Relaxed structures: C2/m CuAl(001) on I4/mcm Ta2Si(101)

3 cells of CuAl(001) on 3 of Ta2Si(101), with [110] along [010]; the film is strained by +5.0% and −3.8% in the plane and −0.2% along its normal. The learned potential PET-MAD placed the film on the substrate, for up to three pairs of terminations. DFT then relaxed up to 6 Å on each side of the interface, with the rest of the substrate held and the rest of the film rigid, and the same atoms of each slab alone.

The interface (45 Al, 45 Cu, 18 Si and 36 Ta atoms), relaxed in r2SCAN+rVV10:
144
Lattice="-3.7641 4.8667 0 -7.5562 -9.7333 0 0 0 40.32" pbc="T T F"
Si -10.799 -4.429 6.815
Si -5.771 -4.429 6.815
Si -4.507 0.438 6.815
Ta -8.345 -5.163 6.895
Ta -7.081 -0.296 6.895
Ta -2.052 -0.296 6.895
Ta -5.663 -7.062 7.454
Ta -4.399 -2.195 7.454
Ta -3.135 2.671 7.454
Ta -8.245 -7.634 8.597
Ta -6.981 -2.767 8.597
Ta -5.717 2.1 8.597
Si -6.89 -5.366 8.975
Si -5.626 -0.499 8.975
Si -0.598 -0.499 8.975
Ta -9.433 -4.687 9.286
Ta -4.405 -4.687 9.286
Ta -3.141 0.18 9.286
Ta -5.665 -7.056 10.532
Ta -4.401 -2.189 10.532
Ta -3.137 2.678 10.532
Si -8.172 -6.34 10.885
Si -6.908 -1.473 10.885
Si -1.88 -1.473 10.885
Ta -8.117 -8.95 11.255
Ta -6.853 -4.083 11.255
Ta -5.589 0.783 11.255
Ta -9.436 -4.71 12.534
Ta -4.397 -4.703 12.476
Ta -3.126 0.182 12.533
Si -8.165 -2.454 12.83
Si -3.117 -2.428 12.833
Si -9.415 -7.314 12.879
Ta -6.909 -6.633 13.177
Ta -5.64 -1.756 13.154
Ta -4.366 3.141 13.201
Ta -6.907 -4.105 14.45
Ta -5.626 0.793 14.445
Ta -0.623 0.796 14.568
Si -4.389 -3.414 14.725
Si -9.432 -3.406 14.844
Si -3.142 1.486 14.887
Ta -8.136 -1.133 15.046
Ta -9.427 -5.974 15.144
Ta -3.084 -1.143 15.119
Ta -5.682 -1.827 16.279
Ta -6.932 -6.578 16.359
Ta -4.436 3.143 16.502
Si -5.609 -4.368 16.753
Si -4.407 0.436 16.759
Ta -3.117 -3.675 16.93
Si -10.665 -4.32 16.955
Ta -8.047 -3.7 17.045
Ta -1.899 1.126 17.221
Cu -8.038 -1.111 17.698
Cu -9.172 -6.035 17.784
Cu -3.285 -1.279 17.975
Cu -6.009 -7.421 18.594
Cu -5.758 -0.7 18.587
Cu -4.816 1.735 18.647
Al -5.291 -2.959 18.987
Al -6.839 -5.349 19.192
Al -1.32 -0.748 19.296
Al -2.813 2.63 19.609
Al -9.277 -4.471 19.706
Al -6.76 0.979 19.781
Al -7.909 -8.019 19.887
Al -7.782 -1.719 19.999
Al -3.949 -0.006 20.116
Cu -4.934 -4.427 21.15
Cu -7.278 -3.835 21.166
Cu -4.847 2.132 21.179
Cu -3.518 4.421 21.218
Cu -8.674 -6.106 21.321
Cu -3.5 -2.104 21.275
Cu -7.978 -8.143 22.544
Al -6.546 -5.963 22.509
Al -9.396 -3.843 22.493
Al -5.641 -2.235 22.459
Cu -7.978 -1.675 22.483
Al -1.855 -0.58 22.459
Al -6.567 0.534 22.519
Al -2.784 2.143 22.524
Cu -4.216 -0.046 22.568
Cu -7.299 -3.732 23.792
Cu -3.525 -2.109 23.792
Cu -3.516 4.38 23.792
Cu -8.664 -6.117 23.857
Cu -4.891 -4.495 23.857
Cu -4.882 1.994 23.857
Al -8.033 -8.105 25.101
Al -8.024 -1.617 25.101
Al -4.25 0.006 25.101
Al -9.262 -4.326 25.311
Al -5.488 -2.704 25.311
Al -1.715 -1.081 25.311
Al -6.724 -5.412 25.526
Al -2.95 -3.79 25.526
Al -2.941 2.699 25.526
Cu -6.092 -7.402 26.766
Cu -11.223 -4.923 26.834
Cu -7.45 -3.301 26.834
Cu -3.676 -1.679 26.834
Cu -6.083 -0.913 26.766
Cu -2.31 0.709 26.766
Al -8.178 -7.566 28.085
Cu -6.758 -5.374 28.113
Al -9.115 -4.803 28.14
Cu -2.985 -3.752 28.113
Al -5.341 -3.181 28.14
Al -1.568 -1.558 28.14
Al -8.169 -1.077 28.085
Al -4.395 0.545 28.085
Cu -2.976 2.737 28.113
Cu -6.071 -7.442 29.398
Cu -11.224 -4.956 29.425
Cu -7.451 -3.334 29.425
Cu -3.677 -1.712 29.425
Cu -6.062 -0.953 29.398
Cu -2.289 0.669 29.398
Al -6.822 -5.345 30.642
Al -3.049 -3.723 30.642
Al -3.039 2.766 30.642
Al -8.059 -8.018 30.878
Al -8.05 -1.529 30.878
Al -4.276 0.094 30.878
Al -9.297 -4.265 31.116
Al -5.523 -2.643 31.116
Al -1.75 -1.021 31.116
Cu -8.655 -6.277 32.417
Cu -4.881 -4.655 32.417
Cu -4.872 1.834 32.417
Cu -6.286 -6.964 32.451
Cu -6.276 -0.475 32.451
Cu -2.503 1.147 32.451
Al -7.029 -4.678 33.466
Al -3.256 -3.056 33.466
Al -3.247 3.433 33.466
Al -7.953 -8.529 33.626
Cu -9.378 -4.189 33.604
Cu -5.604 -2.567 33.604
Al -7.944 -2.04 33.626
Cu -1.831 -0.945 33.604
Al -4.171 -0.418 33.626

The strained slab of C2/m CuAl(001) alone (45 Al and 45 Cu atoms), relaxed in r2SCAN+rVV10:
90
Lattice="-3.7641 4.8667 0 -7.5562 -9.7333 0 0 0 28.8" pbc="T T F"
Cu -6.185 -7.206 6.832
Cu -8.548 -6.49 6.786
Cu -4.774 -4.868 6.786
Cu -6.176 -0.717 6.832
Cu -2.403 0.905 6.832
Cu -4.765 1.621 6.786
Al -6.812 -5.238 7.926
Al -9.308 -4.377 7.893
Al -3.039 -3.616 7.926
Al -5.535 -2.755 7.893
Al -1.762 -1.133 7.893
Al -3.03 2.873 7.926
Al -8.029 -8.283 8.272
Al -8.02 -1.794 8.272
Al -4.246 -0.171 8.272
Cu -8.7 -6.08 9.615
Cu -4.927 -4.457 9.615
Cu -7.337 -3.697 9.633
Cu -3.563 -2.075 9.633
Cu -4.918 2.032 9.615
Cu -3.554 4.414 9.633
Cu -8.029 -8.123 10.888
Al -6.605 -5.934 10.876
Al -9.446 -3.829 10.85
Al -5.673 -2.207 10.85
Cu -8.02 -1.635 10.888
Al -1.9 -0.585 10.85
Cu -4.246 -0.012 10.888
Al -6.595 0.555 10.876
Al -2.822 2.177 10.876
Cu -8.705 -6.1 12.238
Cu -4.932 -4.478 12.238
Cu -7.34 -3.715 12.173
Cu -3.566 -2.092 12.173
Cu -4.923 2.011 12.238
Cu -3.557 4.396 12.173
Al -8.074 -8.088 13.482
Al -8.065 -1.6 13.482
Al -4.291 0.023 13.482
Al -9.303 -4.309 13.692
Al -5.53 -2.687 13.692
Al -1.756 -1.064 13.692
Al -6.765 -5.395 13.907
Al -2.991 -3.773 13.907
Al -2.982 2.716 13.907
Cu -6.133 -7.385 15.146
Cu -6.124 -0.896 15.146
Cu -2.351 0.726 15.146
Cu -11.264 -4.906 15.214
Cu -7.491 -3.284 15.214
Cu -3.717 -1.662 15.214
Al -8.219 -7.549 16.465
Cu -6.799 -5.357 16.493
Al -9.156 -4.786 16.521
Cu -3.026 -3.735 16.493
Al -5.382 -3.164 16.521
Al -1.609 -1.542 16.521
Al -8.21 -1.06 16.465
Al -4.436 0.562 16.465
Cu -3.017 2.754 16.493
Cu -6.113 -7.425 17.778
Cu -7.492 -3.317 17.806
Cu -3.718 -1.695 17.806
Cu -6.103 -0.936 17.778
Cu -2.33 0.686 17.778
Cu -3.709 4.794 17.806
Al -6.863 -5.328 19.023
Al -3.09 -3.706 19.023
Al -3.081 2.783 19.023
Al -8.1 -8.001 19.258
Al -8.091 -1.512 19.258
Al -4.317 0.111 19.258
Al -9.338 -4.248 19.497
Al -5.564 -2.626 19.497
Al -1.791 -1.004 19.497
Cu -6.327 -6.947 20.832
Cu -8.696 -6.26 20.798
Cu -4.923 -4.638 20.798
Cu -6.317 -0.458 20.832
Cu -2.544 1.164 20.832
Cu -4.913 1.851 20.798
Al -7.071 -4.661 21.847
Al -3.297 -3.039 21.847
Al -3.288 3.45 21.847
Al -7.995 -8.512 22.007
Cu -9.419 -4.172 21.985
Cu -5.645 -2.55 21.985
Al -7.985 -2.023 22.007
Cu -1.872 -0.928 21.985
Al -4.212 -0.401 22.007

The interface (45 Al, 45 Cu, 18 Si and 36 Ta atoms), relaxed in r2SCAN+rVV10:
144
Lattice="-3.7641 4.8667 0 -7.5562 -9.7333 0 0 0 40.32" pbc="T T F"
Si -10.799 -4.429 6.802
Si -5.771 -4.429 6.802
Si -4.507 0.438 6.802
Ta -8.345 -5.163 6.882
Ta -7.081 -0.296 6.882
Ta -2.052 -0.296 6.882
Ta -5.663 -7.062 7.441
Ta -4.399 -2.195 7.441
Ta -3.135 2.671 7.441
Ta -8.245 -7.634 8.584
Ta -6.981 -2.767 8.584
Ta -5.717 2.1 8.584
Si -6.89 -5.366 8.962
Si -5.626 -0.499 8.962
Si -0.598 -0.499 8.962
Ta -9.433 -4.687 9.273
Ta -4.405 -4.687 9.273
Ta -3.141 0.18 9.273
Ta -5.665 -7.056 10.519
Ta -4.401 -2.189 10.519
Ta -3.137 2.678 10.519
Si -8.172 -6.34 10.872
Si -6.908 -1.473 10.872
Si -1.88 -1.473 10.872
Ta -8.117 -8.95 11.242
Ta -6.853 -4.083 11.242
Ta -5.589 0.783 11.242
Ta -9.415 -4.694 12.516
Ta -4.395 -4.692 12.491
Ta -3.122 0.189 12.493
Si -9.405 -7.288 12.846
Si -8.145 -2.434 12.827
Si -3.125 -2.427 12.819
Ta -6.886 -6.61 13.173
Ta -5.638 -1.742 13.164
Ta -4.365 3.117 13.167
Ta -5.658 0.794 14.447
Ta -8.165 -8.934 14.469
Ta -6.916 -4.074 14.464
Si -9.407 -3.403 14.796
Si -4.42 -3.369 14.781
Si -3.126 1.468 14.79
Ta -8.071 -1.123 15.082
Ta -3.125 -1.133 15.073
Ta -9.36 -6.013 15.154
Ta -4.439 3.117 16.317
Ta -6.851 -6.637 16.383
Ta -5.687 -1.778 16.555
Si -10.646 -4.352 16.732
Si -5.588 -4.341 16.677
Si -4.36 0.496 16.707
Ta -3.036 -3.576 16.968
Ta -1.778 1.245 17.021
Ta -8.154 -3.663 17.084
Cu -3.062 -1.085 17.805
Cu -8.024 -1.012 17.787
Cu -10.035 -6.054 18.123
Cu -4.009 1.643 18.642
Cu -7.827 -6.355 18.662
Cu -6.179 -4.525 18.837
Cu -7.009 -8.599 19.082
Al -4.582 -2.639 19.115
Al -0.982 -0.868 19.1
Al -5.676 -0.213 19.074
Cu -6.968 -2.258 19.541
Al -5.58 -6.651 19.768
Al -8.461 -4.297 19.804
Al -1.806 1.718 19.832
Cu -2.374 -2.819 19.982
Cu -3.259 -0.469 20.153
Cu -3.997 -4.786 20.621
Cu -10.244 -5.7 20.763
Cu -3.94 1.759 21.049
Cu -7.733 -6.439 21.057
Cu -6.29 -3.944 21.188
Al -4.318 -2.502 21.854
Al -1.158 -1.213 21.975
Al -7.083 -8.443 22.088
Al -7.094 -1.811 22.13
Al -5.933 0.864 22.449
Al -8.35 -4.649 22.458
Al -3.436 0.008 22.497
Al -5.835 -5.758 22.636
Al -2.064 2.47 22.618
Cu -8.954 -2.814 23.817
Cu -5.181 -1.192 23.817
Cu -1.407 0.43 23.817
Cu -10.32 -5.202 23.885
Cu -6.547 -3.58 23.885
Cu -2.774 -1.957 23.885
Al -7.276 -7.845 25.136
Al -7.266 -1.356 25.136
Al -3.493 0.266 25.136
Cu -5.856 -5.653 25.164
Al -8.212 -5.082 25.192
Al -4.439 -3.46 25.192
Cu -5.847 0.836 25.164
Cu -2.073 2.458 25.164
Al -4.43 3.029 25.192
Cu -8.932 -2.858 26.444
Cu -5.159 -1.235 26.444
Cu -1.386 0.387 26.444
Cu -10.298 -5.243 26.509
Cu -6.525 -3.621 26.509
Cu -2.751 -1.999 26.509
Al -5.893 -5.609 27.753
Al -5.884 0.88 27.753
Al -2.11 2.502 27.753
Al -7.131 -8.318 27.963
Al -7.122 -1.829 27.963
Al -3.349 -0.207 27.963
Al -8.357 -4.538 28.178
Al -4.584 -2.916 28.178
Al -4.574 3.573 28.178
Cu -7.736 -6.535 29.416
Cu -3.962 -4.913 29.416
Cu -9.108 -2.429 29.436
Cu -5.335 -0.807 29.436
Cu -1.561 0.815 29.436
Cu -3.953 1.576 29.416
Al -9.837 -6.687 30.732
Al -6.064 -5.065 30.732
Cu -8.426 -4.49 30.705
Cu -4.652 -2.868 30.705
Al -6.054 1.424 30.732
Cu -4.643 3.621 30.705
Al -7.023 -8.798 30.771
Al -7.014 -2.309 30.771
Al -3.24 -0.687 30.771
Cu -7.724 -6.542 32.044
Cu -3.95 -4.92 32.044
Cu -3.941 1.569 32.044
Cu -9.13 -2.451 32.074
Cu -5.357 -0.828 32.074
Cu -1.583 0.794 32.074
Al -8.427 -4.5 33.287
Al -4.654 -2.878 33.287
Al -4.644 3.611 33.287
Al -7.174 -8.41 33.625
Al -5.918 -5.431 33.613
Al -7.165 -1.921 33.625
Al -3.392 -0.299 33.625
Al -5.909 1.058 33.613
Al -2.135 2.68 33.613

The strained slab of C2/m CuAl(001) alone (45 Al and 45 Cu atoms), relaxed in r2SCAN+rVV10:
90
Lattice="-3.7641 4.8667 0 -7.5562 -9.7333 0 0 0 28.8" pbc="T T F"
Cu -7.726 -6.191 6.783
Cu -10.069 -5.707 6.768
Cu -3.952 -4.568 6.783
Cu -6.295 -4.085 6.768
Cu -2.522 -2.462 6.768
Cu -3.943 1.921 6.783
Al -8.459 -4.049 7.811
Al -4.686 -2.427 7.812
Al -0.912 -0.805 7.811
Al -5.585 -6.194 7.867
Al -5.575 0.294 7.867
Al -1.802 1.917 7.867
Cu -7.022 -8.38 7.967
Cu -7.013 -1.891 7.967
Cu -3.24 -0.269 7.967
Cu -7.699 -6.34 9.295
Cu -10.133 -5.561 9.284
Cu -3.926 -4.717 9.295
Cu -6.36 -3.939 9.284
Cu -2.587 -2.317 9.284
Cu -3.916 1.772 9.295
Al -7.077 -8.313 10.531
Al -7.067 -1.825 10.531
Al -3.294 -0.202 10.531
Al -8.328 -4.526 10.698
Al -4.554 -2.904 10.698
Al -4.545 3.585 10.698
Al -5.784 -5.667 10.911
Al -5.775 0.822 10.911
Al -2.001 2.444 10.911
Cu -8.918 -2.762 12.183
Cu -5.145 -1.14 12.183
Cu -1.371 0.483 12.183
Cu -10.285 -5.15 12.25
Cu -6.511 -3.528 12.25
Cu -2.738 -1.905 12.25
Al -7.24 -7.792 13.501
Cu -5.82 -5.601 13.529
Al -7.23 -1.303 13.501
Al -3.457 0.319 13.501
Cu -5.811 0.888 13.529
Cu -2.037 2.51 13.529
Al -8.176 -5.03 13.557
Al -4.403 -3.407 13.557
Al -4.394 3.082 13.557
Cu -8.897 -2.805 14.809
Cu -5.123 -1.183 14.809
Cu -1.35 0.439 14.809
Cu -10.262 -5.191 14.874
Cu -6.489 -3.569 14.874
Cu -2.715 -1.947 14.874
Al -5.857 -5.557 16.118
Al -5.848 0.932 16.118
Al -2.075 2.554 16.118
Al -7.096 -8.266 16.328
Al -7.086 -1.777 16.328
Al -3.313 -0.155 16.328
Al -8.321 -4.485 16.543
Al -4.548 -2.863 16.543
Al -4.539 3.626 16.543
Cu -7.7 -6.483 17.782
Cu -3.926 -4.861 17.782
Cu -9.072 -2.377 17.801
Cu -5.299 -0.755 17.801
Cu -1.525 0.868 17.801
Cu -3.917 1.628 17.782
Al -6.987 -8.746 19.136
Al -9.801 -6.635 19.097
Al -6.028 -5.013 19.097
Cu -8.39 -4.438 19.07
Cu -4.616 -2.816 19.07
Al -6.978 -2.257 19.136
Al -3.204 -0.634 19.136
Al -6.019 1.476 19.097
Cu -4.607 3.673 19.07
Cu -7.688 -6.49 20.409
Cu -3.914 -4.868 20.409
Cu -9.094 -2.398 20.439
Cu -5.321 -0.776 20.439
Cu -1.547 0.846 20.439
Cu -3.905 1.621 20.409
Al -8.391 -4.448 21.652
Al -4.618 -2.826 21.652
Al -4.609 3.663 21.652
Al -7.138 -8.358 21.99
Al -9.655 -7.001 21.978
Al -5.882 -5.379 21.978
Al -7.129 -1.869 21.99
Al -3.356 -0.247 21.99
Al -5.873 1.11 21.978

The interface (45 Al, 45 Cu, 18 Si and 36 Ta atoms), relaxed in r2SCAN+rVV10:
144
Lattice="-3.7641 4.8667 0 -7.5562 -9.7333 0 0 0 40.32" pbc="T T F"
Si -10.799 -4.429 6.63
Si -5.771 -4.429 6.63
Si -4.507 0.438 6.63
Ta -8.345 -5.163 6.711
Ta -7.081 -0.296 6.711
Ta -2.052 -0.296 6.711
Ta -5.663 -7.062 7.27
Ta -4.399 -2.195 7.27
Ta -3.135 2.671 7.27
Ta -8.245 -7.634 8.413
Ta -6.981 -2.767 8.413
Ta -5.717 2.1 8.413
Si -6.89 -5.366 8.791
Si -5.626 -0.499 8.791
Si -0.598 -0.499 8.791
Ta -9.433 -4.687 9.101
Ta -4.405 -4.687 9.101
Ta -3.141 0.18 9.101
Ta -5.665 -7.056 10.348
Ta -4.401 -2.189 10.348
Ta -3.137 2.678 10.348
Si -8.172 -6.34 10.701
Si -6.908 -1.473 10.701
Si -1.88 -1.473 10.701
Ta -8.117 -8.95 11.07
Ta -6.853 -4.083 11.07
Ta -5.589 0.783 11.07
Ta -9.424 -4.698 12.326
Ta -4.389 -4.689 12.313
Ta -3.126 0.179 12.331
Si -9.408 -7.302 12.672
Si -8.159 -2.427 12.653
Si -3.121 -2.428 12.658
Ta -6.906 -6.614 12.992
Ta -5.641 -1.744 12.992
Ta -4.36 3.117 12.999
Ta -6.923 -4.088 14.249
Ta -5.631 0.784 14.273
Ta -0.628 0.775 14.313
Si -9.459 -3.386 14.598
Si -4.418 -3.378 14.606
Si -3.128 1.474 14.629
Ta -8.118 -1.127 14.927
Ta -3.067 -1.125 14.922
Ta -9.347 -6.003 14.959
Ta -6.929 -6.647 16.341
Ta -5.67 -1.738 16.343
Ta -4.329 3.064 16.297
Si -10.643 -4.406 16.625
Si -5.648 -4.315 16.572
Si -4.347 0.521 16.64
Ta -8.114 -3.673 16.725
Ta -3.061 -3.729 16.755
Ta -1.773 1.226 16.848
Al -2.867 -1.173 17.654
Al -8.118 -1.089 17.785
Cu -9.368 -5.968 17.859
Cu -5.4 -0.387 18.741
Al -7.126 -5.19 18.805
Al -9.748 -3.535 18.821
Al -4.537 -2.797 18.794
Cu -0.56 -0.503 18.871
Cu -6.956 -2.639 19.007
Al -3.321 1.919 18.983
Cu -5.793 2.014 19.248
Cu -8.267 -7.442 19.553
Cu -3.014 -0.555 19.948
Cu -5.321 -6.465 20.131
Cu -5.61 -4.106 20.435
Al -7.153 -0.073 20.551
Al -9.834 -5.921 20.877
Al -1.301 -1.598 21.226
Al -4.681 0.548 21.169
Al -6.668 -8.172 21.34
Al -7.292 -2.79 21.399
Al -4.338 -2.24 21.54
Al -1.859 1.059 21.518
Al -7.131 -5.548 21.639
Cu -8.8 -4.298 22.828
Cu -8.901 -1.759 22.836
Cu -6.199 -0.978 22.783
Cu -6.247 1.495 22.824
Cu -3.62 2.225 22.838
Cu -3.772 4.698 22.845
Al -9.365 -6.275 24.105
Cu -6.887 -5.452 24.133
Al -6.846 -3.03 24.105
Cu -4.368 -2.207 24.133
Al -4.327 0.214 24.105
Cu -1.849 1.037 24.133
Al -6.926 -7.876 24.16
Al -4.408 -4.632 24.16
Al -1.889 -1.387 24.16
Cu -8.719 -4.266 25.413
Cu -6.2 -1.021 25.413
Cu -3.681 2.223 25.413
Cu -8.853 -1.743 25.478
Cu -6.334 1.501 25.478
Cu -3.815 4.746 25.478
Al -6.854 -5.499 26.722
Al -4.335 -2.254 26.722
Al -1.816 0.99 26.722
Al -9.787 -6.016 26.932
Al -7.269 -2.772 26.932
Al -4.75 0.473 26.932
Al -6.436 -8.153 27.147
Al -3.917 -4.909 27.147
Al -1.399 -1.664 27.147
Cu -8.204 -7.042 28.387
Cu -5.685 -3.797 28.387
Cu -3.166 -0.553 28.387
Cu -8.34 -4.52 28.454
Cu -5.821 -1.275 28.454
Cu -3.302 1.969 28.454
Cu -6.414 -8.209 29.717
Al -6.368 -5.795 29.709
Cu -3.896 -4.965 29.717
Al -3.85 -2.551 29.709
Cu -1.377 -1.72 29.717
Al -1.331 0.694 29.709
Al -10.227 -5.755 29.763
Al -7.708 -2.511 29.763
Al -5.189 0.734 29.763
Cu -8.227 -7.038 30.991
Cu -8.357 -4.533 30.982
Cu -5.708 -3.793 30.991
Cu -5.839 -1.289 30.982
Cu -3.19 -0.549 30.991
Cu -3.32 1.956 30.982
Al -10.066 -3.392 32.297
Al -7.547 -0.147 32.297
Al -5.029 3.097 32.297
Al -9.719 -6.037 32.709
Al -6.953 -5.443 32.651
Al -7.2 -2.792 32.709
Al -4.434 -2.198 32.651
Al -4.681 0.452 32.709
Al -1.915 1.046 32.651
Cu -7.871 -7.291 33.831
Cu -5.245 -6.556 33.779
Cu -5.352 -4.047 33.831
Cu -2.726 -3.311 33.779
Cu -2.834 -0.802 33.831
Cu -0.207 -0.067 33.779

The strained slab of C2/m CuAl(001) alone (45 Al and 45 Cu atoms), relaxed in r2SCAN+rVV10:
90
Lattice="-3.7641 4.8667 0 -7.5562 -9.7333 0 0 0 28.8" pbc="T T F"
Cu -9.897 -5.798 6.814
Al -9.809 -3.4 6.8
Cu -7.378 -2.553 6.814
Al -7.29 -0.155 6.801
Cu -4.86 0.691 6.814
Al -4.772 3.089 6.801
Al -7.502 -4.948 6.966
Al -4.983 -1.704 6.966
Al -2.465 1.541 6.966
Cu -8.062 -7.018 7.987
Cu -5.456 -6.245 7.953
Cu -5.543 -3.774 7.987
Cu -2.937 -3.001 7.955
Cu -3.024 -0.53 7.986
Cu -0.419 0.244 7.952
Al -9.818 -5.873 9.298
Al -7.298 -2.629 9.299
Al -4.778 0.617 9.299
Al -6.5 -8.029 9.518
Al -3.982 -4.785 9.519
Al -1.463 -1.539 9.519
Al -6.893 -5.301 9.766
Al -4.375 -2.056 9.766
Al -1.854 1.189 9.766
Cu -8.672 -4.186 10.998
Cu -8.803 -1.681 11.024
Cu -6.153 -0.941 10.998
Cu -6.284 1.564 11.023
Cu -3.634 2.303 10.998
Cu -3.765 4.808 11.024
Al -6.917 -7.792 12.337
Al -9.356 -6.191 12.282
Cu -6.877 -5.368 12.31
Al -4.398 -4.548 12.337
Al -6.837 -2.946 12.282
Cu -4.359 -2.123 12.31
Al -1.88 -1.303 12.337
Al -4.318 0.298 12.282
Cu -1.84 1.121 12.31
Cu -8.709 -4.182 13.59
Cu -6.191 -0.937 13.59
Cu -3.672 2.307 13.59
Cu -5.079 -6.526 13.655
Cu -2.56 -3.281 13.655
Cu -0.042 -0.037 13.655
Al -6.844 -5.415 14.898
Al -4.326 -2.171 14.898
Al -1.807 1.074 14.898
Al -9.778 -5.932 15.109
Al -7.259 -2.688 15.109
Al -4.741 0.556 15.109
Al -6.427 -8.069 15.324
Al -3.908 -4.825 15.324
Al -1.389 -1.58 15.324
Cu -8.194 -6.958 16.563
Cu -8.33 -4.436 16.631
Cu -5.676 -3.713 16.563
Cu -5.812 -1.191 16.631
Cu -3.157 -0.469 16.563
Cu -3.293 2.053 16.631
Cu -6.405 -8.125 17.893
Al -10.218 -5.671 17.94
Al -6.359 -5.711 17.885
Cu -3.886 -4.881 17.893
Al -3.84 -2.467 17.885
Al -7.699 -2.427 17.94
Cu -1.368 -1.637 17.893
Al -5.18 0.817 17.94
Al -1.322 0.778 17.885
Cu -8.218 -6.954 19.168
Cu -8.348 -4.449 19.158
Cu -5.699 -3.71 19.168
Cu -5.829 -1.205 19.158
Cu -3.18 -0.465 19.168
Cu -3.311 2.039 19.158
Al -10.057 -3.308 20.474
Al -7.538 -0.063 20.474
Al -5.019 3.181 20.474
Al -6.944 -5.359 20.828
Al -4.425 -2.114 20.828
Al -1.906 1.13 20.828
Al -9.709 -5.953 20.886
Al -7.191 -2.708 20.886
Al -4.672 0.536 20.886
Cu -7.862 -7.207 22.007
Cu -5.235 -6.472 21.956
Cu -5.343 -3.963 22.007
Cu -2.717 -3.227 21.956
Cu -2.824 -0.718 22.007
Cu -0.198 0.017 21.956
